Relaxed point defects in Bi28Mo2O47 (P1)

Each is one defect in a periodic cell, named by the atoms that it adds and removes. Nearby atoms may have rearranged, and its site needn't be the most stable one. Unless it was free, the lattice is the bulk crystal's, which may come from another functional.

W in place of one Bi atom (Bi27Mo2O47W, charge +2, atomic moments summing to 0.9 μB), loosely relaxed in r2SCAN:
77
Lattice="8.7545 0.0035 0.0219 -0.0072 8.8003 0.0361 -0.0052 0.0336 17.2681" pbc="T T T"
Bi 8.637 8.723 0.162
Bi 7.036 3.73 0.254
O 4.927 2.957 0.79
O 3.74 0.456 1.199
O 2.423 3.011 1.225
O 0.022 4.82 1.167
O 7.036 7.576 1.254
O 3.957 6.095 1.442
O 0.998 7.482 1.543
O 8.278 1.6 1.63
O 6.434 4.623 2.212
Bi 4.336 4.201 2.442
Bi 8.072 6.233 2.622
Bi 2.775 8.003 2.779
Bi 0.844 2.642 2.875
Bi 6.279 0.942 3.193
O 1.803 0.921 3.699
O 1.694 5.781 3.796
O 7.834 2.022 4.438
O 5.158 2.522 4.417
O 7.226 8.203 4.484
O 4.592 8.639 4.453
Mo 1.804 5.267 5.506
O 2.179 3.533 5.555
Bi 8.676 0.428 5.806
Bi 3.661 1.47 5.75
Bi 6.645 3.429 5.886
Bi 5.616 7.269 5.871
O 0.233 5.536 6.254
O 3.074 6.206 6.305
O 7.75 1.994 7.099
O 5.069 2.573 7.124
O 7.227 8.132 7.188
O 4.603 8.624 7.22
O 1.794 0.949 7.833
O 6.172 5.253 7.846
Bi 6.185 0.817 8.578
Bi 0.838 2.669 8.694
Bi 4.384 4.363 8.713
Bi 7.88 6.258 8.731
Bi 2.733 7.956 8.732
O 3.986 0.246 10.027
O 8.332 1.524 9.952
O 6.745 7.599 9.958
O 2.428 3.084 10.145
O 5.422 3.154 10.078
O 3.97 6.075 10.095
O 8.247 4.688 10.262
O 1.118 7.525 10.25
Bi 3.529 1.877 11.465
Bi 5.127 7.106 11.504
Bi -0.001 8.783 11.484
Bi 7.028 3.587 11.559
Bi 1.683 5.37 11.691
O 1.727 0.962 12.296
O 6.011 5.293 12.383
O 3.317 6.468 12.928
O 0.129 4.208 13.037
O 2.813 3.772 13.108
O 0.645 6.866 13.052
O 4.378 0.433 14.059
Bi 2.282 7.845 14.34
Bi 1.316 2.831 14.362
Bi 4.328 4.826 14.387
Bi 8.039 5.8 14.484
O 5.938 2.911 14.707
Mo 5.318 1.33 15.251
O 0.346 4.31 15.679
O 3.401 6.457 15.652
O 2.974 3.498 15.852
O 0.615 6.971 15.858
O 6.634 0.355 15.966
O 2.123 0.962 16.325
O 6.183 5.448 16.429
Bi 1.758 5.354 17.085
W 3.353 1.903 17.235
Bi 5.157 7.148 17.237

Ta in place of one Mo atom (Bi28MoO47Ta, charge -1), loosely relaxed in r2SCAN:
77
Lattice="8.7545 0.0035 0.0219 -0.0072 8.8003 0.0361 -0.0052 0.0336 17.2681" pbc="T T T"
Bi 3.521 1.868 0.049
Bi 7.088 3.549 0.108
Bi 5.19 7.098 0.076
Bi 8.721 8.795 0.112
O 2.385 3.151 1.313
O 3.911 5.95 1.332
O 5.373 3.144 1.448
O 1.015 7.566 1.429
O 3.915 0.283 1.536
O 8.328 1.674 1.455
O 8.287 4.632 1.467
O 6.754 7.526 1.56
Bi 0.776 2.718 2.829
Bi 4.311 4.362 2.82
Bi 7.861 6.28 2.909
Bi 2.66 7.962 2.891
Bi 6.035 0.862 3.125
O 1.705 0.92 3.682
O 6.062 5.299 3.698
O 1.639 5.393 3.743
O 7.688 2.033 4.421
O 5 2.495 4.446
O 4.511 8.586 4.419
O 7.164 8.182 4.455
Ta 1.793 5.224 5.582
Bi 8.559 0.442 5.742
Bi 6.554 3.446 5.774
Bi 3.506 1.51 5.856
Bi 5.455 7.184 5.85
O 2.152 3.439 6.001
O 3.194 6.32 6.163
O 0.17 5.709 6.327
O 7.66 2.004 7.083
O 4.969 2.588 7.146
O 7.176 8.177 7.21
O 4.55 8.643 7.26
O 1.802 1.005 7.842
O 6.11 5.334 7.859
Bi 6.126 0.862 8.514
Bi 0.768 2.744 8.594
Bi 7.858 6.341 8.622
Bi 4.313 4.421 8.675
Bi 2.691 7.976 8.713
O 8.318 1.617 9.947
O 3.895 0.28 10.025
O 6.691 7.635 9.954
O 2.366 3.216 10.05
O 5.367 3.255 10.071
O 3.894 6.114 10.094
O 8.3 4.738 10.194
O 1.091 7.573 10.246
Bi 3.427 1.972 11.414
Bi 5.13 7.174 11.444
Bi 8.699 0.051 11.452
Bi 7.032 3.643 11.469
Bi 1.63 5.416 11.708
O 1.64 1.044 12.313
O 6.069 5.387 12.303
O 5.738 1.163 12.606
O 2.804 3.812 13.051
O 0.141 4.3 13.08
O 3.27 6.465 13.066
O 0.615 6.985 13.089
Mo 6.3 0.826 14.234
Bi 1.206 2.873 14.421
Bi 4.198 4.909 14.364
Bi 2.184 7.874 14.444
Bi 7.949 5.875 14.521
O 6.214 7.941 14.789
O 7.587 1.862 14.857
O 3.288 6.439 15.746
O 2.849 3.793 15.791
O 0.202 4.316 15.806
O 0.631 7.004 15.772
O 1.758 0.914 16.469
O 6.205 5.41 16.524
Bi 1.801 5.311 17.176

Ta in place of one Mo atom (Bi28MoO47Ta, charge +1), loosely relaxed in r2SCAN:
77
Lattice="8.7545 0.0035 0.0219 -0.0072 8.8003 0.0361 -0.0052 0.0336 17.2681" pbc="T T T"
Bi 8.741 0.006 0.059
Bi 3.477 1.919 0.105
Bi 6.959 3.561 0.092
Bi 1.527 5.094 0.054
Bi 5.086 7.136 0.125
O 2.287 3.173 1.33
O 3.826 0.226 1.443
O 8.38 4.531 1.359
O 0.974 7.52 1.429
O 8.28 1.52 1.545
O 3.875 6.019 1.454
O 6.57 7.714 1.483
O 5.335 3.194 1.553
Bi 7.811 6.331 2.846
Bi 0.715 2.641 2.906
Bi 4.292 4.385 2.944
Bi 2.65 7.902 2.865
Bi 6.103 0.832 2.996
O 1.791 0.92 3.657
O 6.066 5.286 3.734
O 7.254 8.108 4.302
O 4.554 8.547 4.336
O 7.656 1.952 4.399
O 4.952 2.519 4.426
O 0.712 5.682 4.394
O 3.498 5.93 5.538
Bi 8.585 0.386 5.732
Bi 3.508 1.408 5.706
O 1.987 3.27 5.698
Bi 5.501 7.091 5.706
Bi 6.517 3.37 5.765
Ta 1.838 5.126 5.76
O 7.657 1.928 7.06
O 4.964 2.469 7.109
O 7.259 8.084 7.169
O 4.54 8.504 7.159
O 1.189 5.6 7.42
O 1.699 0.839 7.827
O 6.072 5.175 7.827
Bi 6.095 0.779 8.381
Bi 0.79 2.609 8.586
Bi 2.663 7.824 8.629
Bi 4.32 4.288 8.67
Bi 7.818 6.25 8.665
O 3.871 0.081 10.018
O 8.262 1.644 9.974
O 6.692 7.557 10.018
O 2.328 3.003 10.138
O 5.392 3.121 10.074
O 3.859 5.998 10.056
O 0.993 7.384 10.12
O 8.252 4.792 10.409
Bi 3.481 1.806 11.411
Bi 5.029 7.128 11.378
Bi 8.599 8.724 11.383
Bi 6.984 3.514 11.503
Bi 1.503 5.37 11.531
O 1.747 0.692 12.275
O 5.812 5.178 12.327
O 0.526 6.969 12.894
O 2.993 3.564 13.021
O 3.179 6.401 13.078
O 0.253 4.32 13.165
O 7.516 0.504 13.838
O 4.617 0.215 13.87
Bi 2.099 7.99 14.046
Bi 4.357 4.776 14.103
O 5.836 2.843 14.26
Mo 6.009 1.08 14.538
Bi 1.351 2.876 14.474
Bi 8.081 5.817 14.535
O 0.917 6.743 15.625
O 2.765 3.968 15.731
O 0.072 4.142 15.849
O 6.085 0.776 16.274
O 1.684 1.106 16.469
O 6.294 5.519 16.65

Ta in place of one Mo atom (Bi28MoO47Ta, atomic moments summing to 0.7 μB), loosely relaxed in r2SCAN:
77
Lattice="8.7545 0.0035 0.0219 -0.0072 8.8003 0.0361 -0.0052 0.0336 17.2681" pbc="T T T"
Bi 7.124 3.46 0.109
Bi 8.721 8.759 0.092
O 2.404 3.057 1.31
O 3.932 5.934 1.343
O 8.317 4.616 1.45
O 1.083 7.53 1.404
O 3.949 0.284 1.453
O 8.317 1.644 1.513
O 5.377 3.089 1.48
O 6.807 7.564 1.53
Bi 0.836 2.676 2.822
Bi 4.335 4.358 2.793
Bi 7.867 6.273 2.84
Bi 2.724 7.951 2.814
Bi 6.145 0.891 3.064
O 1.738 0.871 3.659
O 6.083 5.306 3.672
O 1.645 5.461 3.795
O 7.737 2.018 4.417
O 5.079 2.497 4.43
O 4.577 8.619 4.422
O 7.233 8.185 4.459
Mo 1.837 5.224 5.537
Bi 6.61 3.449 5.739
Bi 8.643 0.464 5.756
Bi 3.636 1.42 5.762
Bi 5.64 7.221 5.805
O 1.969 3.482 5.855
O 3.291 6.078 6.095
O 0.397 5.868 6.324
O 7.754 2.052 7.092
O 5.061 2.567 7.099
O 7.24 8.2 7.197
O 4.607 8.667 7.152
O 6.122 5.32 7.839
O 1.817 1.01 7.857
Bi 6.164 0.925 8.488
Bi 0.807 2.756 8.582
Bi 4.388 4.394 8.647
Bi 7.876 6.321 8.719
Bi 2.714 7.951 8.652
O 8.284 1.69 9.879
O 3.923 0.248 9.957
O 5.435 3.201 10.034
O 3.899 6.072 10.04
O 1.055 7.496 10.036
O 6.687 7.585 9.988
O 8.314 4.697 10.207
O 2.313 3.162 10.254
Bi 8.746 0.057 11.288
Bi 5.089 7.171 11.429
Bi 3.533 1.851 11.49
Bi 7.004 3.64 11.505
Bi 1.773 5.081 11.558
O 1.768 0.867 12.245
O 5.949 5.35 12.273
O 6.206 0.997 12.479
O 2.882 3.716 12.963
O 0.262 4.508 13.112
O 3.03 6.45 13.069
O 8.291 8.086 13.651
Ta 6.825 0.341 14.094
Bi 4.098 5.032 14.339
Bi 1.139 2.94 14.436
Bi 2.358 8.127 14.483
Bi 7.772 5.901 14.749
O 5.796 7.786 14.896
O 7.423 1.695 15.209
O 2.733 3.854 15.675
O 3.24 6.54 15.833
O 0.097 4.241 15.865
O 0.471 6.882 15.976
O 1.782 0.874 16.422
O 6.262 5.391 16.503
Bi 1.7 5.405 17.18
Bi 3.523 1.901 17.279
Bi 5.159 7.138 17.288

V in place of one Mo atom (Bi28MoO47V, charge -1), relaxed in r2SCAN:
77
Lattice="8.7545 0.0035 0.0219 -0.0072 8.8003 0.0361 -0.0052 0.0336 17.2681" pbc="T T T"
Bi 3.51 1.867 0.068
Bi 7.084 3.55 0.127
Bi 5.19 7.084 0.089
Bi 8.724 8.796 0.129
O 2.376 3.156 1.324
O 3.899 5.949 1.338
O 8.335 1.679 1.47
O 5.374 3.143 1.467
O 8.286 4.628 1.488
O 1.003 7.566 1.454
O 3.899 0.282 1.562
O 6.751 7.506 1.584
Bi 4.3 4.367 2.84
Bi 0.772 2.737 2.851
Bi 7.864 6.277 2.933
Bi 2.649 7.96 2.925
Bi 6.02 0.864 3.12
O 1.702 0.931 3.694
O 6.056 5.312 3.708
O 1.707 5.355 3.954
O 7.692 2.008 4.409
O 5.014 2.51 4.44
O 7.139 8.156 4.445
O 4.484 8.607 4.423
Bi 8.549 0.408 5.73
V 1.863 5.217 5.657
Bi 6.58 3.437 5.764
Bi 5.418 7.184 5.84
Bi 3.493 1.56 5.858
O 2.225 3.56 6.085
O 3.163 6.247 6.199
O 0.38 5.66 6.391
O 7.667 1.978 7.064
O 4.998 2.586 7.136
O 7.15 8.155 7.183
O 4.522 8.659 7.236
O 1.803 1.023 7.804
O 6.13 5.319 7.827
Bi 6.121 0.863 8.491
Bi 0.768 2.762 8.554
Bi 4.31 4.429 8.635
Bi 7.867 6.334 8.618
Bi 2.678 7.974 8.683
O 8.32 1.624 9.918
O 6.695 7.624 9.944
O 3.883 0.284 9.998
O 2.364 3.224 10.013
O 5.363 3.254 10.042
O 3.89 6.129 10.051
O 8.292 4.75 10.19
O 1.077 7.575 10.222
Bi 8.695 0.065 11.424
Bi 3.42 1.977 11.379
Bi 7.014 3.639 11.444
Bi 5.121 7.171 11.418
Bi 1.615 5.418 11.7
O 1.637 1.052 12.291
O 6.037 5.375 12.283
O 5.721 1.169 12.608
O 2.796 3.819 13.042
O 0.136 4.303 13.076
O 3.263 6.469 13.057
O 0.608 6.985 13.084
Mo 6.294 0.825 14.231
Bi 4.197 4.909 14.347
Bi 1.201 2.871 14.409
Bi 2.177 7.879 14.436
Bi 7.944 5.876 14.519
O 7.589 1.854 14.849
O 6.205 7.94 14.787
O 3.285 6.44 15.738
O 2.847 3.791 15.786
O 0.2 4.316 15.799
O 0.627 7.004 15.768
O 1.758 0.907 16.481
O 6.206 5.407 16.533
Bi 1.804 5.308 17.163

V in place of one Mo atom (Bi28MoO47V, charge +1), loosely relaxed in r2SCAN:
77
Lattice="8.7545 0.0035 0.0219 -0.0072 8.8003 0.0361 -0.0052 0.0336 17.2681" pbc="T T T"
Bi 8.742 0.003 0.034
Bi 3.53 1.887 0.063
Bi 7.107 3.546 0.095
O 2.412 3.139 1.322
O 3.956 5.971 1.28
O 8.303 1.679 1.422
O 1.047 7.59 1.398
O 5.415 3.132 1.484
O 8.27 4.618 1.469
O 3.935 0.344 1.593
O 6.731 7.556 1.559
Bi 0.767 2.696 2.799
Bi 4.348 4.395 2.8
Bi 7.839 6.304 2.87
Bi 2.652 7.98 2.864
Bi 6.009 0.905 3.088
O 1.648 0.884 3.676
O 6.078 5.34 3.71
O 1.668 5.34 3.806
O 7.693 2.031 4.432
O 5.002 2.545 4.436
O 7.132 8.167 4.478
O 4.503 8.667 4.481
Mo 1.7 5.247 5.573
Bi 8.552 0.448 5.743
Bi 3.547 1.478 5.831
Bi 6.572 3.448 5.762
Bi 5.541 7.231 5.84
O 2.033 3.573 6.072
O 0.106 5.733 6.155
O 2.963 6.33 6.183
O 7.674 2.009 7.109
O 5.009 2.563 7.136
O 7.12 8.176 7.202
O 4.488 8.67 7.236
O 1.812 1.025 7.873
O 6.09 5.382 7.911
Bi 6.099 0.94 8.493
Bi 0.752 2.72 8.666
Bi 4.326 4.435 8.699
Bi 7.844 6.351 8.726
Bi 2.7 8.013 8.707
O 3.922 0.26 10.029
O 8.272 1.582 10.005
O 5.357 3.211 10.071
O 3.917 6.098 10.11
O 6.803 7.626 10.11
O 2.314 3.231 10.157
O 8.264 4.708 10.207
O 0.985 7.619 10.189
Bi 3.44 1.951 11.443
Bi 7 3.637 11.508
Bi 5.103 7.161 11.481
Bi 8.688 8.817 11.493
Bi 1.645 5.29 11.708
O 1.644 0.968 12.283
O 6.044 5.379 12.332
O 2.845 3.783 13.02
O 0.559 7.025 13.044
O 5.566 1.36 13.087
O 0.172 4.249 13.069
O 3.25 6.431 13.056
V 6.874 0.55 13.729
Bi 4.219 4.904 14.349
Bi 2.163 7.851 14.385
Bi 1.235 2.832 14.46
Bi 7.94 5.836 14.52
O 6.45 7.902 14.514
O 7.861 1.519 14.682
O 3.317 6.443 15.722
O 0.654 6.947 15.738
O 2.882 3.792 15.792
O 0.209 4.24 15.829
O 1.765 0.965 16.477
O 6.263 5.441 16.505
Bi 1.827 5.327 17.135
Bi 5.214 7.139 17.291

V in place of one Mo atom (Bi28MoO47V, atomic moments summing to 0.7 μB), loosely relaxed in r2SCAN:
77
Lattice="8.7545 0.0035 0.0219 -0.0072 8.8003 0.0361 -0.0052 0.0336 17.2681" pbc="T T T"
Bi 3.542 1.893 0.021
Bi 7.133 3.535 0.07
O 2.439 3.128 1.315
O 3.958 5.953 1.263
O 8.324 1.682 1.404
O 1.073 7.577 1.369
O 5.431 3.12 1.461
O 8.293 4.621 1.451
O 6.746 7.543 1.52
O 3.949 0.357 1.578
Bi 0.787 2.68 2.784
Bi 4.357 4.387 2.761
Bi 7.852 6.294 2.831
Bi 2.674 7.972 2.831
Bi 6.017 0.899 3.06
O 1.646 0.858 3.654
O 6.095 5.324 3.675
O 1.67 5.357 3.75
O 7.722 2.042 4.402
O 5.024 2.509 4.424
O 4.52 8.64 4.442
O 7.153 8.184 4.468
Mo 1.734 5.24 5.515
Bi 8.581 0.456 5.719
Bi 6.575 3.44 5.742
Bi 3.576 1.454 5.825
Bi 5.576 7.229 5.821
O 2.053 3.554 5.972
O 0.155 5.739 6.125
O 3.022 6.3 6.111
O 7.666 1.995 7.073
O 5.003 2.579 7.121
O 7.184 8.154 7.197
O 4.561 8.679 7.188
O 1.838 1.03 7.884
O 6.104 5.356 7.868
Bi 6.14 0.912 8.486
Bi 0.772 2.737 8.657
Bi 4.346 4.429 8.69
Bi 7.85 6.329 8.711
Bi 2.694 7.991 8.738
O 3.919 0.245 10.049
O 8.291 1.614 9.974
O 5.392 3.214 10.042
O 6.74 7.596 10.016
O 3.925 6.082 10.122
O 2.296 3.225 10.174
O 8.263 4.709 10.237
O 1.027 7.591 10.154
Bi 3.452 1.955 11.486
Bi 7.013 3.608 11.525
Bi 5.121 7.147 11.486
Bi 8.702 8.812 11.499
Bi 1.635 5.277 11.697
O 1.684 0.956 12.316
O 6.054 5.359 12.332
O 2.8 3.782 13.012
O 0.118 4.24 13.047
O 3.302 6.421 13.037
O 0.622 6.98 13.064
O 5.188 1.561 13.507
V 6.5 0.751 14.209
Bi 4.217 4.842 14.328
Bi 2.211 7.851 14.363
Bi 1.156 2.815 14.459
Bi 7.933 5.904 14.51
O 6.315 7.911 14.738
O 7.777 1.682 14.893
O 3.319 6.402 15.701
O 0.67 6.99 15.747
O 2.86 3.762 15.788
O 0.202 4.299 15.802
O 1.779 0.963 16.459
O 6.253 5.412 16.489
Bi 1.831 5.332 17.118
Bi 5.222 7.122 17.244
Bi -0.008 8.824 17.284

Ti in place of one Bi atom (Bi27Mo2O47Ti, charge -1), loosely relaxed in r2SCAN:
77
Lattice="8.7545 0.0035 0.0219 -0.0072 8.8003 0.0361 -0.0052 0.0336 17.2681" pbc="T T T"
Bi 8.662 0.027 0.031
Ti 3.312 1.677 0.121
O 3.873 0.262 1.212
O 2.669 2.917 1.322
O 8.265 4.836 1.278
O 1.122 7.457 1.281
O 6.887 7.666 1.306
O 3.951 6.07 1.425
O 8.322 1.613 1.616
O 5.74 3.251 1.773
Bi 7.809 6.4 2.746
Bi 0.928 2.675 2.816
Bi 4.363 4.431 2.807
Bi 2.817 7.958 2.769
Bi 6.303 1.187 3.026
O 1.788 0.897 3.598
O 5.969 5.607 3.661
O 1.572 5.664 3.763
O 7.835 2.154 4.36
O 4.483 8.614 4.381
O 5.123 2.516 4.489
O 7.182 8.309 4.453
O 2.01 3.459 5.535
Mo 1.76 5.214 5.467
Bi 3.635 1.428 5.744
Bi 5.621 7.245 5.664
Bi 8.619 0.507 5.783
Bi 6.575 3.496 5.926
O 3.15 6.084 6.13
O 0.267 5.623 6.313
O 7.675 2.012 7.058
O 4.594 8.656 7.128
O 4.964 2.616 7.155
O 7.244 8.134 7.173
O 1.709 0.906 7.784
O 6.188 5.201 7.853
Bi 6.061 0.71 8.556
Bi 0.8 2.699 8.672
Bi 4.33 4.364 8.719
Bi 7.851 6.296 8.691
Bi 2.672 7.962 8.674
O 4.013 0.238 9.84
O 2.519 3.051 9.944
O 6.595 7.566 9.896
O 8.407 1.643 10.077
O 5.408 3.225 10.125
O 8.305 4.602 10.12
O 3.864 6.001 10.21
O 1.064 7.629 10.169
Bi 0.094 0.035 11.539
Bi 3.588 1.949 11.457
Bi 7.082 3.608 11.515
Bi 5.093 7.097 11.548
Bi 1.734 5.4 11.651
O 1.911 0.796 12.306
O 6.29 5.46 12.265
O 2.768 3.673 12.634
O 3.241 6.31 13.033
O 0.168 4.391 13.086
O 0.647 7.023 13.066
O 5.025 2.482 13.69
O 4.741 8.489 14.058
Bi 7.955 5.935 14.385
Bi 2.426 7.857 14.367
Bi 1.289 2.993 14.457
Bi 3.983 4.463 14.481
Mo 5.301 1.16 14.948
O 6.879 0.821 15.673
O 0.097 4.377 15.762
O 3.212 6.395 15.875
O 0.53 7.03 15.85
O 4.606 2.513 16.252
O 6.062 5.36 16.403
O 1.802 1.187 16.526
Bi 1.505 5.627 17.229
Bi 5.07 7.141 17.167
Bi 6.993 3.658 17.276

Ti in place of one Bi atom (Bi27Mo2O47Ti, charge +1), loosely relaxed in r2SCAN:
77
Lattice="8.7545 0.0035 0.0219 -0.0072 8.8003 0.0361 -0.0052 0.0336 17.2681" pbc="T T T"
Bi 8.65 0.033 0.069
Bi 7.054 3.611 0.096
Ti 3.254 1.703 0.276
O 2.542 3.018 1.284
O 1.084 7.494 1.279
O 3.829 0.37 1.381
O 8.288 4.809 1.358
O 3.913 6.084 1.448
O 6.847 7.607 1.37
O 8.307 1.645 1.556
O 5.535 3.156 1.627
Bi 4.332 4.401 2.809
Bi 7.793 6.384 2.836
Bi 0.823 2.68 2.866
Bi 2.747 7.962 2.855
Bi 6.163 1.101 3.075
O 1.716 0.896 3.624
O 5.993 5.486 3.659
O 1.578 5.584 3.733
O 7.774 2.121 4.354
O 4.463 8.637 4.355
O 5.078 2.524 4.474
O 7.128 8.283 4.459
Mo 1.727 5.248 5.468
O 1.965 3.501 5.666
Bi 5.557 7.249 5.718
Bi 8.573 0.484 5.775
Bi 3.568 1.469 5.782
Bi 6.556 3.495 5.877
O 3.103 6.168 6.097
O 0.214 5.728 6.24
O 7.625 1.999 7.048
O 4.93 2.643 7.147
O 4.56 8.689 7.111
O 7.187 8.136 7.174
O 1.753 0.942 7.774
O 6.159 5.246 7.842
Bi 6.056 0.776 8.527
Bi 0.762 2.733 8.627
Bi 2.65 7.974 8.65
Bi 4.34 4.392 8.693
Bi 7.85 6.322 8.66
O 3.98 0.232 9.844
O 6.591 7.577 9.899
O 8.354 1.618 9.988
O 2.409 3.151 10.009
O 5.4 3.217 10.081
O 8.371 4.594 10.058
O 1.04 7.601 10.136
O 3.873 5.965 10.29
Bi 3.512 1.926 11.385
Bi 7.1 3.613 11.431
Bi 0.041 0.032 11.457
Bi 5.155 7.114 11.499
Bi 1.8 5.311 11.602
O 6.384 5.502 12.215
O 1.827 0.821 12.272
O 2.832 3.669 12.727
O 0.202 4.353 13.097
O 3.208 6.315 13.144
O 0.616 7.033 13.095
O 5.429 2.136 13.328
Bi 7.931 5.878 14.336
Bi 2.207 7.835 14.384
Bi 1.334 3.032 14.476
Bi 3.958 4.707 14.517
O 5.372 8.344 14.574
Mo 5.703 1.242 14.804
O 7.373 1.467 15.28
O 0.118 4.404 15.783
O 3.21 6.398 15.849
O 0.576 7.058 15.794
O 4.615 1.946 16.119
O 5.98 5.311 16.512
O 1.843 1.05 16.66
Bi 1.502 5.623 17.254
Bi 5.098 7.088 17.254

Ti in place of one Bi atom (Bi27Mo2O47Ti, charge +3), loosely relaxed in r2SCAN:
77
Lattice="8.7545 0.0035 0.0219 -0.0072 8.8003 0.0361 -0.0052 0.0336 17.2681" pbc="T T T"
Bi 1.617 5.514 0.075
Bi 8.686 8.792 0.129
Ti 3.288 1.632 0.201
Bi 7.157 3.54 0.162
O 2.532 2.974 1.148
O 3.957 5.979 1.349
O 1.102 7.509 1.344
O 3.892 0.386 1.382
O 8.418 4.754 1.38
O 6.894 7.549 1.37
O 8.358 1.649 1.54
O 5.649 3.154 1.639
Bi 0.894 2.662 2.846
Bi 4.382 4.378 2.793
Bi 2.795 7.964 2.845
Bi 7.827 6.352 2.88
Bi 6.178 1.086 3.088
O 1.747 0.857 3.629
O 5.99 5.496 3.67
O 1.73 5.569 3.735
O 7.807 2.085 4.351
O 7.15 8.227 4.435
O 4.486 8.687 4.429
O 5.107 2.537 4.459
Mo 1.734 5.299 5.494
Bi 8.59 0.431 5.731
Bi 3.578 1.495 5.8
Bi 6.607 3.485 5.826
O 1.864 3.555 5.804
Bi 5.522 7.248 5.75
O 0.204 5.913 6.119
O 3.113 6.165 6.205
O 7.649 1.974 7.043
O 4.999 2.636 7.117
O 7.14 8.171 7.164
O 4.477 8.682 7.199
O 1.773 1.036 7.846
O 6.16 5.231 7.871
Bi 6.105 0.877 8.467
Bi 0.719 2.71 8.588
Bi 4.291 4.438 8.623
Bi 7.813 6.358 8.644
Bi 2.666 7.988 8.699
O 8.249 1.564 9.92
O 6.685 7.649 9.917
O 3.874 6.179 10.01
O 3.833 0.268 10.056
O 5.22 3.231 10.08
O 2.233 3.299 10.085
O 1.069 7.535 10.337
O 8.21 4.921 10.374
Bi 8.611 0.051 11.441
Bi 3.352 2.019 11.357
Bi 5.054 7.221 11.393
Bi 6.91 3.617 11.467
Bi 1.45 5.432 11.557
O 1.456 1.194 12.323
O 5.824 5.301 12.337
O 8.722 4.152 13.046
O 3.366 6.484 12.975
O 5.37 1.839 13.164
O 2.717 3.76 13.243
O 0.664 6.853 13.173
Bi 4.311 4.924 14.099
Bi 1.059 2.729 14.191
Bi 2.237 7.706 14.456
Bi 8.031 5.777 14.585
Mo 5.788 1.231 14.75
O 5.764 8.284 14.765
O 7.431 1.774 15.078
O 0.482 4.344 15.707
O 3.206 6.172 15.672
O 0.6 7.017 15.892
O 4.642 1.906 16.022
O 6.275 5.352 16.473
O 1.912 0.885 16.611
Bi 5.226 7.029 17.265

Ti in place of one Bi atom (Bi27Mo2O47Ti, atomic moments summing to 0.8 μB), loosely relaxed in r2SCAN:
77
Lattice="8.7545 0.0035 0.0219 -0.0072 8.8003 0.0361 -0.0052 0.0336 17.2681" pbc="T T T"
Bi 7.041 3.596 0.06
Ti 3.288 1.721 0.233
O 3.873 0.338 1.297
O 2.596 3.008 1.314
O 8.288 4.819 1.305
O 1.113 7.479 1.276
O 6.878 7.626 1.282
O 3.996 6.109 1.429
O 8.306 1.647 1.595
O 5.687 3.228 1.741
Bi 4.378 4.447 2.824
Bi 7.819 6.412 2.767
Bi 2.792 7.971 2.797
Bi 0.873 2.692 2.851
Bi 6.252 1.166 3.055
O 1.769 0.908 3.595
O 6.009 5.567 3.674
O 1.574 5.688 3.78
O 7.802 2.142 4.372
O 7.174 8.292 4.444
O 4.482 8.63 4.385
O 5.096 2.541 4.477
O 1.993 3.463 5.538
Mo 1.758 5.221 5.483
Bi 5.608 7.252 5.695
Bi 8.606 0.501 5.787
Bi 3.612 1.441 5.755
Bi 6.569 3.503 5.926
O 3.155 6.074 6.154
O 0.268 5.631 6.332
O 7.675 2.018 7.067
O 4.574 8.661 7.135
O 4.965 2.606 7.155
O 7.221 8.147 7.165
O 1.72 0.91 7.779
O 6.174 5.197 7.87
Bi 6.063 0.746 8.543
Bi 0.794 2.7 8.663
Bi 4.326 4.36 8.725
Bi 7.852 6.29 8.698
Bi 2.666 7.963 8.671
O 3.994 0.238 9.863
O 6.596 7.573 9.903
O 8.377 1.612 10.026
O 2.481 3.049 9.998
O 5.392 3.205 10.13
O 8.336 4.602 10.117
O 3.858 5.984 10.229
O 1.047 7.6 10.161
Bi 0.053 0.025 11.495
Bi 3.568 1.921 11.455
Bi 7.072 3.606 11.508
Bi 5.113 7.11 11.507
Bi 1.726 5.352 11.63
O 6.319 5.479 12.245
O 1.868 0.78 12.287
O 2.787 3.667 12.687
O 0.181 4.369 13.106
O 3.197 6.307 13.078
O 0.615 7.005 13.061
O 5.346 2.564 13.615
O 4.627 8.63 14.015
Bi 2.305 7.878 14.336
Bi 7.943 5.912 14.371
Bi 1.34 3.023 14.479
Bi 3.985 4.647 14.459
Mo 5.44 1.222 14.816
O 7.022 0.649 15.406
O 0.111 4.389 15.776
O 3.208 6.4 15.826
O 0.523 7.042 15.842
O 4.686 2.204 16.288
O 6.005 5.305 16.475
O 1.878 1.109 16.567
Bi 1.503 5.634 17.222
Bi 5.115 7.107 17.184
Bi 8.665 0.071 17.285
